Relaxed structures from a DFT study of the bcc W(110) / 7 O atoms per nm² / fcc Cu(111) junction

They can include metastable forms and reference structures, such as a clean host or a free molecule. Learned potentials proposed many of the starting structures, and made any amorphous part.

The stack (Cu87O7W70), relaxed in r2SCAN under constraints:
164
Lattice="8.8611 0 0 -2.2153 11.2348 0 0 0 34" pbc="T T F"
W 2.215 0 6.5
W 6.646 0 6.5
W 0 1.605 6.5
W 4.431 1.605 6.5
W 2.215 3.21 6.5
W 6.646 3.21 6.5
W 0 4.815 6.5
W 4.431 4.815 6.5
W 2.215 6.42 6.5
W 6.646 6.42 6.5
W 0 8.025 6.5
W 4.431 8.025 6.5
W 2.215 9.63 6.5
W 6.646 9.63 6.5
W 0 0 8.741
W 4.431 0 8.741
W 2.215 1.605 8.741
W 6.646 1.605 8.741
W 0 3.21 8.741
W 4.431 3.21 8.741
W 2.215 4.815 8.741
W 6.646 4.815 8.741
W 0 6.42 8.741
W 4.431 6.42 8.741
W 2.215 8.025 8.741
W 6.646 8.025 8.741
W 0 9.63 8.741
W 4.431 9.63 8.741
W -0.001 1.593 10.98
W 4.431 1.592 10.975
W 2.209 3.208 10.976
W 6.647 3.205 10.974
W -0.002 4.824 10.974
W 4.428 4.821 10.97
W 2.217 6.432 10.986
W 6.642 6.43 10.983
W 0.004 8.034 10.994
W 4.428 8.035 10.992
W 2.213 9.627 10.995
W 6.649 9.624 10.992
W -0.001 11.224 10.991
W 4.432 11.22 10.991
W 2.202 1.579 13.21
W 6.637 1.579 13.206
W -0.016 3.212 13.211
W 4.412 3.188 13.184
W 2.202 4.84 13.199
W 6.631 4.837 13.194
W -0.009 6.446 13.217
W 4.405 6.438 13.237
W 6.622 8.046 13.245
W 2.196 11.207 13.25
W 2.193 8.031 13.273
W -0.025 9.626 13.262
W 4.402 9.622 13.262
W 6.626 11.216 13.252
W -0.062 1.601 15.401
W 4.367 1.624 15.391
W 2.125 3.25 15.382
W 6.551 3.208 15.364
W -0.073 4.811 15.399
W 4.344 4.764 15.362
W 6.655 6.415 15.434
W 2.143 0.036 15.549
W 6.575 0.01 15.543
W 2.05 6.388 15.526
W -0.061 8.038 15.5
W 4.364 7.98 15.538
W 2.176 9.639 15.511
W 6.575 9.631 15.5
O 2.803 1.771 16.639
O 7.239 1.753 16.644
O 7.199 4.74 16.649
O 5.022 6.236 16.599
O 0.585 3.236 16.703
O 5.014 3.189 16.66
O 2.837 4.75 16.67
Cu 2.514 8.222 17.714
Cu 7.006 8.255 17.725
Cu 0.33 9.555 17.682
Cu 4.731 9.569 17.67
Cu -1.872 10.839 17.802
Cu 2.557 10.877 17.805
Cu 0.366 6.949 17.852
Cu 2.547 0.753 18.273
Cu 6.959 0.759 18.287
Cu 0.363 2.011 18.308
Cu 4.811 2.148 18.301
Cu 0.382 4.526 18.295
Cu 2.552 5.771 18.289
Cu 7.025 5.812 18.293
Cu 4.736 7.134 18.283
Cu -0.468 8.279 19.918
Cu 6.145 9.518 19.875
Cu 1.723 9.562 19.896
Cu 1.756 7.074 20.096
Cu 3.914 8.325 20.109
Cu -0.483 10.743 20.092
Cu 3.947 10.758 20.117
Cu 4.026 0.811 20.179
Cu 8.443 0.761 20.207
Cu 1.799 2.059 20.242
Cu 6.223 2.059 20.247
Cu -0.463 3.289 20.231
Cu 3.976 3.329 20.227
Cu 6.184 4.53 20.195
Cu -0.409 5.801 20.212
Cu 4.012 5.797 20.231
Cu 6.225 7.058 20.19
Cu 1.791 4.533 20.257
Cu 0.976 8.311 22.118
Cu -1.252 9.522 22.112
Cu 1.014 0.77 22.242
Cu 5.44 0.778 22.248
Cu 7.655 4.554 22.247
Cu 1.011 5.823 22.249
Cu 5.447 5.814 22.249
Cu -1.199 7.067 22.218
Cu 3.203 7.066 22.224
Cu 5.41 8.306 22.178
Cu 3.172 9.542 22.164
Cu 0.991 10.774 22.176
Cu 5.424 10.759 22.186
Cu 3.23 2.038 22.252
Cu 7.662 2.031 22.257
Cu 1.009 3.294 22.266
Cu 5.446 3.299 22.253
Cu 3.228 4.556 22.26
Cu 2.455 0.809 24.277
Cu 6.885 0.809 24.277
Cu 0.24 2.057 24.277
Cu 4.67 2.057 24.277
Cu 2.455 3.306 24.277
Cu 6.885 3.306 24.277
Cu 0.24 4.554 24.277
Cu 4.67 4.554 24.277
Cu 2.455 5.802 24.277
Cu 6.885 5.802 24.277
Cu 0.24 7.051 24.277
Cu 4.67 7.051 24.277
Cu 2.455 8.299 24.277
Cu 6.885 8.299 24.277
Cu 0.24 9.547 24.277
Cu 4.67 9.547 24.277
Cu -1.976 10.796 24.277
Cu 2.455 10.796 24.277
Cu 3.903 0.809 26.342
Cu 8.334 0.809 26.342
Cu 1.688 2.057 26.342
Cu 6.119 2.057 26.342
Cu -0.527 3.306 26.342
Cu 3.903 3.306 26.342
Cu 1.688 4.554 26.342
Cu 6.119 4.554 26.342
Cu -0.527 5.802 26.342
Cu 3.903 5.802 26.342
Cu 1.688 7.051 26.342
Cu 6.119 7.051 26.342
Cu -0.527 8.299 26.342
Cu 3.903 8.299 26.342
Cu 1.688 9.547 26.342
Cu 6.119 9.547 26.342
Cu -0.527 10.796 26.342
Cu 3.903 10.796 26.342

The stack (Cu86O7W70), relaxed in r2SCAN under constraints:
163
Lattice="8.8611 0 0 -2.2153 11.2348 0 0 0 34" pbc="T T F"
W 2.215 0 6.5
W 6.646 0 6.5
W 0 1.605 6.5
W 4.431 1.605 6.5
W 2.215 3.21 6.5
W 6.646 3.21 6.5
W 0 4.815 6.5
W 4.431 4.815 6.5
W 2.215 6.42 6.5
W 6.646 6.42 6.5
W 0 8.025 6.5
W 4.431 8.025 6.5
W 2.215 9.63 6.5
W 6.646 9.63 6.5
W 0 0 8.741
W 4.431 0 8.741
W 2.215 1.605 8.741
W 6.646 1.605 8.741
W 0 3.21 8.741
W 4.431 3.21 8.741
W 2.215 4.815 8.741
W 6.646 4.815 8.741
W 0 6.42 8.741
W 4.431 6.42 8.741
W 2.215 8.025 8.741
W 6.646 8.025 8.741
W 0 9.63 8.741
W 4.431 9.63 8.741
W -0.005 1.592 10.984
W 4.431 1.592 10.985
W 2.21 3.199 10.973
W 6.643 3.202 10.969
W 0 4.817 10.974
W 4.422 4.816 10.976
W 2.214 6.429 10.98
W 6.643 6.433 10.976
W -0.002 8.035 10.991
W 4.428 8.036 10.992
W 2.213 9.632 10.994
W 6.646 9.634 10.994
W 0.002 11.226 10.995
W 4.427 11.223 10.992
W 2.206 1.579 13.218
W 6.619 1.586 13.238
W -0.019 3.185 13.198
W 4.413 3.184 13.194
W 2.197 4.808 13.212
W 6.626 4.835 13.182
W -0.011 6.444 13.206
W 4.414 6.445 13.208
W 6.624 8.05 13.249
W 2.197 8.045 13.252
W -0.025 9.633 13.263
W 4.402 9.64 13.263
W 2.19 11.226 13.272
W 6.621 11.216 13.25
W 0.011 1.616 15.439
W 2.148 3.221 15.411
W 6.553 3.253 15.363
W -0.099 4.805 15.366
W 4.337 4.774 15.373
W 2.15 6.406 15.399
W 6.583 6.4 15.389
W 6.58 0.046 15.542
W 4.267 1.63 15.515
W -0.072 7.989 15.545
W 4.364 8.012 15.543
W 2.176 9.617 15.508
W 6.578 9.62 15.507
W -0.059 11.232 15.511
O 7.241 1.797 16.609
O 0.587 6.25 16.645
O 5.009 6.257 16.623
O 0.571 3.287 16.658
O 5.038 3.275 16.667
O 2.792 4.792 16.664
O 7.224 4.823 16.656
Cu 0.29 9.682 17.672
Cu 4.706 9.678 17.67
Cu -1.881 11.007 17.724
Cu 2.464 11.044 17.699
Cu 2.523 8.376 17.797
Cu 6.949 8.368 17.786
Cu 2.54 1.102 17.855
Cu 6.898 0.874 18.26
Cu 0.353 2.239 18.27
Cu 4.694 2.267 18.254
Cu 2.552 5.876 18.275
Cu 6.987 5.871 18.279
Cu 0.274 7.249 18.268
Cu 4.706 7.239 18.259
Cu 1.709 9.693 19.891
Cu 6.138 9.724 19.868
Cu -0.486 10.985 19.91
Cu 3.936 0.95 20.07
Cu 8.406 0.97 20.149
Cu -0.51 8.519 20.079
Cu 3.934 8.482 20.093
Cu 3.903 10.919 20.097
Cu 1.775 2.225 20.159
Cu 6.164 2.223 20.193
Cu -0.511 3.485 20.175
Cu 3.92 3.486 20.185
Cu 1.701 4.687 20.196
Cu 6.134 4.688 20.197
Cu 3.965 5.945 20.218
Cu -0.467 5.955 20.222
Cu 1.772 7.205 20.157
Cu 6.206 7.216 20.152
Cu 0.296 9.724 22.111
Cu 4.738 9.708 22.143
Cu -1.911 10.932 22.13
Cu 2.492 10.94 22.147
Cu 2.499 0.946 22.169
Cu 6.936 0.946 22.2
Cu 0.287 2.205 22.209
Cu 4.702 2.195 22.205
Cu 2.489 3.458 22.221
Cu 6.922 3.455 22.223
Cu 0.272 4.715 22.228
Cu 4.704 4.709 22.23
Cu 2.49 5.971 22.226
Cu 6.92 5.972 22.225
Cu 0.285 7.242 22.203
Cu 4.716 7.23 22.206
Cu 2.502 8.485 22.166
Cu 6.932 8.482 22.166
Cu 1.048 0.962 24.247
Cu 5.478 0.962 24.247
Cu 3.263 2.21 24.247
Cu 7.694 2.21 24.247
Cu 1.048 3.458 24.247
Cu 5.478 3.458 24.247
Cu 3.263 4.707 24.247
Cu 7.694 4.707 24.247
Cu 1.048 5.955 24.247
Cu 5.478 5.955 24.247
Cu -1.167 7.203 24.247
Cu 3.263 7.203 24.247
Cu 1.048 8.452 24.247
Cu 5.478 8.452 24.247
Cu -1.167 9.7 24.247
Cu 3.263 9.7 24.247
Cu 1.048 10.948 24.247
Cu 5.478 10.948 24.247
Cu 4.03 0.962 26.312
Cu 8.46 0.962 26.312
Cu 1.815 2.21 26.312
Cu 6.245 2.21 26.312
Cu -0.401 3.458 26.312
Cu 4.03 3.458 26.312
Cu 1.815 4.707 26.312
Cu 6.245 4.707 26.312
Cu -0.401 5.955 26.312
Cu 4.03 5.955 26.312
Cu 1.815 7.203 26.312
Cu 6.245 7.203 26.312
Cu -0.401 8.452 26.312
Cu 4.03 8.452 26.312
Cu 1.815 9.7 26.312
Cu 6.245 9.7 26.312
Cu -0.401 10.948 26.312
Cu 4.03 10.948 26.312

The stack (Cu87O7W70), relaxed in r2SCAN under constraints:
164
Lattice="8.8611 0 0 -2.2153 11.2348 0 0 0 34" pbc="T T F"
W 2.215 0 6.5
W 6.646 0 6.5
W 0 1.605 6.5
W 4.431 1.605 6.5
W 2.215 3.21 6.5
W 6.646 3.21 6.5
W 0 4.815 6.5
W 4.431 4.815 6.5
W 2.215 6.42 6.5
W 6.646 6.42 6.5
W 0 8.025 6.5
W 4.431 8.025 6.5
W 2.215 9.63 6.5
W 6.646 9.63 6.5
W 0 0 8.741
W 4.431 0 8.741
W 2.215 1.605 8.741
W 6.646 1.605 8.741
W 0 3.21 8.741
W 4.431 3.21 8.741
W 2.215 4.815 8.741
W 6.646 4.815 8.741
W 0 6.42 8.741
W 4.431 6.42 8.741
W 2.215 8.025 8.741
W 6.646 8.025 8.741
W 0 9.63 8.741
W 4.431 9.63 8.741
W -0.006 1.592 10.982
W 4.43 1.592 10.985
W 2.21 3.2 10.972
W 6.642 3.203 10.969
W 0 4.817 10.973
W 4.422 4.816 10.976
W 2.214 6.429 10.979
W 6.642 6.433 10.974
W -0.002 8.035 10.99
W 4.427 8.037 10.992
W 2.212 9.633 10.994
W 6.645 9.633 10.993
W 0.001 11.225 10.993
W 4.426 11.223 10.992
W 2.204 1.579 13.215
W 6.617 1.586 13.237
W -0.021 3.188 13.195
W 4.412 3.185 13.195
W 2.195 4.812 13.209
W 6.626 4.837 13.184
W -0.013 6.446 13.204
W 4.413 6.445 13.21
W 6.621 8.05 13.248
W 6.618 11.215 13.245
W 2.195 8.045 13.254
W -0.028 9.633 13.261
W 4.399 9.64 13.264
W 2.187 11.227 13.272
W 0.004 1.607 15.431
W 2.138 3.213 15.394
W 6.553 3.254 15.36
W -0.1 4.812 15.367
W 4.336 4.771 15.376
W 2.144 6.41 15.397
W 6.578 6.403 15.393
W 6.573 0.044 15.538
W 4.26 1.632 15.525
W -0.077 7.99 15.546
W 4.357 8.01 15.546
W 2.171 9.624 15.507
W 6.572 9.614 15.506
W -0.067 11.218 15.5
O 7.237 1.791 16.601
O 0.551 3.284 16.648
O 5.006 6.257 16.627
O 5.047 3.271 16.668
O 2.797 4.787 16.699
O 7.22 4.83 16.656
O 0.59 6.257 16.653
Cu 0.301 9.695 17.678
Cu 4.727 9.686 17.669
Cu -1.874 10.991 17.727
Cu 2.492 11.035 17.71
Cu 2.536 8.421 17.81
Cu 6.96 8.369 17.793
Cu 2.555 1.066 17.856
Cu 6.923 0.882 18.273
Cu 0.344 2.204 18.286
Cu 4.74 2.247 18.282
Cu 2.568 3.492 18.286
Cu 6.996 5.868 18.296
Cu 2.538 6.009 18.3
Cu 0.278 7.267 18.283
Cu 4.726 7.258 18.265
Cu 1.709 9.713 19.907
Cu 6.137 9.726 19.881
Cu -0.488 10.987 19.936
Cu 3.944 0.953 20.104
Cu -0.512 8.528 20.101
Cu 3.933 8.485 20.108
Cu 3.905 10.928 20.11
Cu 8.407 0.967 20.189
Cu 1.768 2.233 20.212
Cu 6.195 2.222 20.23
Cu -0.498 3.497 20.195
Cu 1.716 4.73 20.229
Cu 6.158 4.699 20.233
Cu -0.463 5.973 20.25
Cu 3.978 5.954 20.236
Cu 1.757 7.246 20.209
Cu 6.21 7.221 20.172
Cu 3.972 3.484 20.257
Cu 0.305 9.733 22.141
Cu 2.507 0.958 22.204
Cu 6.946 0.952 22.24
Cu 0.292 2.216 22.244
Cu 4.717 2.203 22.247
Cu 4.724 7.242 22.233
Cu 0.29 7.254 22.241
Cu 2.514 8.503 22.203
Cu 6.939 8.494 22.193
Cu 4.746 9.72 22.165
Cu -1.9 10.941 22.165
Cu 2.503 10.951 22.179
Cu 2.499 3.474 22.268
Cu 6.936 3.467 22.257
Cu 0.284 4.728 22.257
Cu 4.718 4.727 22.27
Cu 2.501 5.988 22.261
Cu 6.929 5.986 22.26
Cu 1.058 0.975 24.283
Cu 5.488 0.975 24.283
Cu 3.273 2.223 24.283
Cu 7.703 2.223 24.283
Cu 1.058 3.471 24.283
Cu 5.488 3.471 24.283
Cu 3.273 4.719 24.283
Cu 7.703 4.719 24.283
Cu 1.058 5.968 24.283
Cu 5.488 5.968 24.283
Cu -1.158 7.216 24.283
Cu 3.273 7.216 24.283
Cu 1.058 8.464 24.283
Cu 5.488 8.464 24.283
Cu -1.158 9.713 24.283
Cu 3.273 9.713 24.283
Cu 1.058 10.961 24.283
Cu 5.488 10.961 24.283
Cu 4.04 0.975 26.349
Cu 8.47 0.975 26.349
Cu 1.824 2.223 26.349
Cu 6.255 2.223 26.349
Cu -0.391 3.471 26.349
Cu 4.04 3.471 26.349
Cu 1.824 4.719 26.349
Cu 6.255 4.719 26.349
Cu -0.391 5.968 26.349
Cu 4.04 5.968 26.349
Cu 1.824 7.216 26.349
Cu 6.255 7.216 26.349
Cu -0.391 8.464 26.349
Cu 4.04 8.464 26.349
Cu 1.824 9.713 26.349
Cu 6.255 9.713 26.349
Cu -0.391 10.961 26.349
Cu 4.04 10.961 26.349

The stack (Cu88O7W70), relaxed in r2SCAN under constraints:
165
Lattice="8.8611 0 0 -2.2153 11.2348 0 0 0 34" pbc="T T F"
W 2.215 0 6.5
W 6.646 0 6.5
W 0 1.605 6.5
W 4.431 1.605 6.5
W 2.215 3.21 6.5
W 6.646 3.21 6.5
W 0 4.815 6.5
W 4.431 4.815 6.5
W 2.215 6.42 6.5
W 6.646 6.42 6.5
W 0 8.025 6.5
W 4.431 8.025 6.5
W 2.215 9.63 6.5
W 6.646 9.63 6.5
W 0 0 8.741
W 4.431 0 8.741
W 2.215 1.605 8.741
W 6.646 1.605 8.741
W 0 3.21 8.741
W 4.431 3.21 8.741
W 2.215 4.815 8.741
W 6.646 4.815 8.741
W 0 6.42 8.741
W 4.431 6.42 8.741
W 2.215 8.025 8.741
W 6.646 8.025 8.741
W 0 9.63 8.741
W 4.431 9.63 8.741
W 2.215 0.004 10.994
W 6.643 0.003 10.995
W -0.004 1.592 10.993
W 4.433 1.595 10.995
W 2.21 3.195 10.984
W 6.647 3.196 10.987
W -0.004 4.806 10.97
W 4.426 4.803 10.973
W 2.216 6.42 10.972
W 6.636 6.42 10.975
W -0.004 8.037 10.974
W 4.43 8.034 10.98
W 2.214 9.641 10.989
W 6.643 9.641 10.993
W -0.028 3.188 13.241
W 4.422 3.182 13.221
W 2.195 4.788 13.192
W 6.629 4.786 13.198
W -0.024 6.439 13.179
W 4.414 6.414 13.209
W 6.631 8.047 13.209
W 2.203 8.052 13.195
W -0.024 9.655 13.246
W 4.407 0.002 13.263
W 8.831 0.01 13.265
W 2.191 1.586 13.252
W 6.62 1.595 13.277
W 4.414 9.648 13.255
W 2.105 6.421 15.326
W 2.225 3.206 15.443
W -0.085 4.849 15.364
W 4.358 4.818 15.403
W 6.561 6.371 15.375
W -0.063 8.013 15.389
W 4.37 8.011 15.392
W -0.067 1.643 15.545
W 4.367 1.587 15.506
W 6.48 3.235 15.534
W 2.143 9.601 15.543
W 6.577 9.612 15.547
W -0.07 11.214 15.506
W 4.393 11.227 15.514
O 0.599 3.385 16.615
O 2.809 7.855 16.635
O 7.23 7.864 16.627
O 2.767 4.924 16.666
O 7.272 4.868 16.676
O 0.583 6.439 16.653
O 5.028 6.391 16.695
Cu 0.315 0.041 17.677
Cu 4.762 0.049 17.688
Cu 2.581 1.333 17.735
Cu 6.956 1.39 17.731
Cu 0.345 9.971 17.801
Cu 4.78 9.999 17.817
Cu 4.814 2.654 17.865
Cu 0.32 2.468 18.303
Cu 2.614 3.723 18.339
Cu 7.006 3.842 18.308
Cu 4.848 5.072 18.344
Cu 0.343 7.488 18.325
Cu 6.981 8.846 18.292
Cu 2.53 8.863 18.314
Cu 2.543 6.248 18.43
Cu 4.808 7.582 18.355
Cu 6.148 0.046 19.918
Cu 1.712 0.053 19.889
Cu 3.959 1.327 19.937
Cu 8.348 1.254 20.128
Cu 6.194 2.525 20.117
Cu 1.725 10.109 20.139
Cu 6.159 10.052 20.135
Cu 1.783 2.498 20.244
Cu -0.407 8.806 20.22
Cu -0.421 3.773 20.277
Cu 4.037 3.79 20.264
Cu 1.747 5.003 20.302
Cu 6.253 5.051 20.31
Cu -0.433 6.256 20.262
Cu 4.022 6.302 20.33
Cu 6.262 7.527 20.281
Cu 1.777 7.554 20.313
Cu 4.007 8.823 20.252
Cu 7.6 0.042 22.195
Cu 3.171 0.08 22.157
Cu 0.969 1.274 22.229
Cu 5.401 1.285 22.15
Cu -1.224 10.06 22.215
Cu 3.197 10.061 22.234
Cu 3.229 2.529 22.262
Cu 7.628 2.516 22.267
Cu 1.012 3.765 22.31
Cu 5.448 3.768 22.296
Cu 3.232 5.034 22.317
Cu 7.674 5.033 22.311
Cu 1.019 6.293 22.314
Cu 5.456 6.295 22.322
Cu -1.185 7.556 22.298
Cu 3.23 7.561 22.32
Cu 1.009 8.83 22.292
Cu 5.444 8.805 22.287
Cu 0.238 0.058 24.328
Cu 4.669 0.058 24.328
Cu 2.453 1.307 24.328
Cu 6.884 1.307 24.328
Cu 0.238 2.555 24.328
Cu 4.669 2.555 24.328
Cu 2.453 3.803 24.328
Cu 6.884 3.803 24.328
Cu 0.238 5.052 24.328
Cu 4.669 5.052 24.328
Cu 2.453 6.3 24.328
Cu 6.884 6.3 24.328
Cu 0.238 7.548 24.328
Cu 4.669 7.548 24.328
Cu 2.453 8.797 24.328
Cu 6.884 8.797 24.328
Cu 0.238 10.045 24.328
Cu 4.669 10.045 24.328
Cu 1.687 0.058 26.393
Cu 6.117 0.058 26.393
Cu 3.902 1.307 26.393
Cu 8.332 1.307 26.393
Cu 1.687 2.555 26.393
Cu 6.117 2.555 26.393
Cu -0.529 3.803 26.393
Cu 3.902 3.803 26.393
Cu 1.687 5.052 26.393
Cu 6.117 5.052 26.393
Cu -0.529 6.3 26.393
Cu 3.902 6.3 26.393
Cu 1.687 7.548 26.393
Cu 6.117 7.548 26.393
Cu -0.529 8.797 26.393
Cu 3.902 8.797 26.393
Cu 1.687 10.045 26.393
Cu 6.117 10.045 26.393

The stack (Cu85O7W70), relaxed in r2SCAN under constraints:
162
Lattice="8.8611 0 0 -2.2153 11.2348 0 0 0 34" pbc="T T F"
W 2.215 0 6.5
W 6.646 0 6.5
W 0 1.605 6.5
W 4.431 1.605 6.5
W 2.215 3.21 6.5
W 6.646 3.21 6.5
W 0 4.815 6.5
W 4.431 4.815 6.5
W 2.215 6.42 6.5
W 6.646 6.42 6.5
W 0 8.025 6.5
W 4.431 8.025 6.5
W 2.215 9.63 6.5
W 6.646 9.63 6.5
W 0 0 8.741
W 4.431 0 8.741
W 2.215 1.605 8.741
W 6.646 1.605 8.741
W 0 3.21 8.741
W 4.431 3.21 8.741
W 2.215 4.815 8.741
W 6.646 4.815 8.741
W 0 6.42 8.741
W 4.431 6.42 8.741
W 2.215 8.025 8.741
W 6.646 8.025 8.741
W 0 9.63 8.741
W 4.431 9.63 8.741
W 2.214 0.005 10.995
W 6.642 0 10.995
W -0.004 1.593 10.991
W 4.432 1.594 10.993
W 2.209 3.197 10.985
W 6.647 3.196 10.984
W -0.002 4.807 10.97
W 4.425 4.804 10.971
W 2.215 6.421 10.975
W 6.638 6.42 10.975
W -0.003 8.036 10.977
W 4.428 8.033 10.979
W 2.212 9.639 10.99
W 6.644 9.641 10.992
W -0.024 3.188 13.241
W 4.418 3.18 13.212
W 2.198 4.79 13.204
W 6.63 4.789 13.19
W -0.018 6.436 13.187
W 4.411 6.421 13.207
W 2.201 8.049 13.211
W 6.628 8.05 13.208
W -0.024 9.654 13.25
W 4.403 0.001 13.258
W 8.831 0.01 13.261
W 2.187 1.588 13.251
W 6.622 1.595 13.267
W 4.409 9.646 13.251
W -0.081 4.849 15.374
W 4.365 4.819 15.387
W 2.126 6.401 15.383
W 6.553 6.372 15.367
W -0.066 8.002 15.39
W 4.365 8 15.41
W 4.363 1.591 15.493
W -0.062 1.662 15.544
W 2.238 3.235 15.467
W 6.485 3.24 15.503
W 2.139 9.584 15.546
W 6.572 9.614 15.536
W -0.075 11.228 15.505
W 4.385 11.213 15.499
O 0.619 3.403 16.634
O 5.005 6.416 16.65
O 7.212 7.852 16.623
O 2.821 4.897 16.671
O 7.258 4.883 16.659
O 0.573 6.423 16.657
O 2.818 7.856 16.661
Cu 6.773 1.451 17.636
Cu 0.215 0.048 17.659
Cu 4.64 0.072 17.661
Cu 2.452 1.384 17.729
Cu 4.578 2.762 17.792
Cu 0.203 9.966 17.766
Cu 4.64 10.009 17.796
Cu 0.067 2.497 18.218
Cu 6.717 3.908 18.222
Cu 4.425 5.25 18.189
Cu 6.776 8.827 18.22
Cu 2.366 8.863 18.221
Cu 0.184 7.466 18.254
Cu 7.577 0.169 19.835
Cu 3.152 0.133 19.868
Cu 5.332 1.414 19.857
Cu 3.11 2.638 19.905
Cu 0.97 1.345 20.037
Cu -1.28 10.143 20.016
Cu 3.172 10.173 20.014
Cu 7.523 2.634 20.121
Cu 0.917 3.869 20.092
Cu 5.282 3.906 20.09
Cu 7.617 5.16 20.105
Cu 5.397 6.398 20.092
Cu 3.18 7.588 20.107
Cu 0.909 8.879 20.106
Cu 5.316 8.899 20.089
Cu 3.111 5.116 20.159
Cu 0.971 6.353 20.186
Cu -1.281 7.623 20.173
Cu 0.13 0.141 22.082
Cu 4.571 0.151 22.06
Cu 2.38 1.379 22.081
Cu 6.769 1.364 22.078
Cu 0.15 2.611 22.139
Cu 4.576 2.619 22.09
Cu 2.374 3.853 22.129
Cu 6.79 3.876 22.141
Cu 4.607 7.641 22.144
Cu 2.386 8.898 22.127
Cu 6.802 8.9 22.146
Cu 0.152 10.154 22.102
Cu 4.582 10.152 22.111
Cu 0.166 5.116 22.156
Cu 4.597 5.133 22.16
Cu 2.392 6.383 22.173
Cu 6.811 6.381 22.156
Cu 0.172 7.645 22.179
Cu 1.607 0.147 24.182
Cu 6.037 0.147 24.182
Cu 3.822 1.395 24.182
Cu 8.253 1.395 24.182
Cu 1.607 2.644 24.182
Cu 6.037 2.644 24.182
Cu -0.608 3.892 24.182
Cu 3.822 3.892 24.182
Cu 1.607 5.14 24.182
Cu 6.037 5.14 24.182
Cu -0.608 6.389 24.182
Cu 3.822 6.389 24.182
Cu 1.607 7.637 24.182
Cu 6.037 7.637 24.182
Cu -0.608 8.885 24.182
Cu 3.822 8.885 24.182
Cu 1.607 10.134 24.182
Cu 6.037 10.134 24.182
Cu 3.055 0.147 26.248
Cu 7.486 0.147 26.248
Cu 0.84 1.395 26.248
Cu 5.271 1.395 26.248
Cu 3.055 2.644 26.248
Cu 7.486 2.644 26.248
Cu 0.84 3.892 26.248
Cu 5.271 3.892 26.248
Cu 3.055 5.14 26.248
Cu 7.486 5.14 26.248
Cu 0.84 6.389 26.248
Cu 5.271 6.389 26.248
Cu -1.375 7.637 26.248
Cu 3.055 7.637 26.248
Cu 0.84 8.885 26.248
Cu 5.271 8.885 26.248
Cu -1.375 10.134 26.248
Cu 3.055 10.134 26.248
